Relaxed surfaces of Ti4GaB6 (P-6m2)

Miller indices refer to the conventional cell with roughly a = 3.0 Å, c = 13.9 Å. A slab's termination, or an adsorbate's site, needn't be the most stable one. Unless it was free, the lattice is the bulk crystal's, which may come from another functional.

A (0001) slab (6 B, 1 Ga and 4 Ti atoms), relaxed in r2SCAN with the first 5 atoms held:
11
Lattice="3.0223 0 0 -1.5111 2.6174 0 0 0 26.4517" pbc="T T F"
B 0 0 12.134
B 1.511 0.872 12.134
Ti 0 1.745 13.758
B 0 0 15.367
B 1.511 0.872 15.383
Ti 0 1.745 7.363
B 0 0 8.895
B 1.511 0.872 8.895
Ti 0 1.745 10.513
Ti 0 1.745 16.921
Ga 0 0 19.057
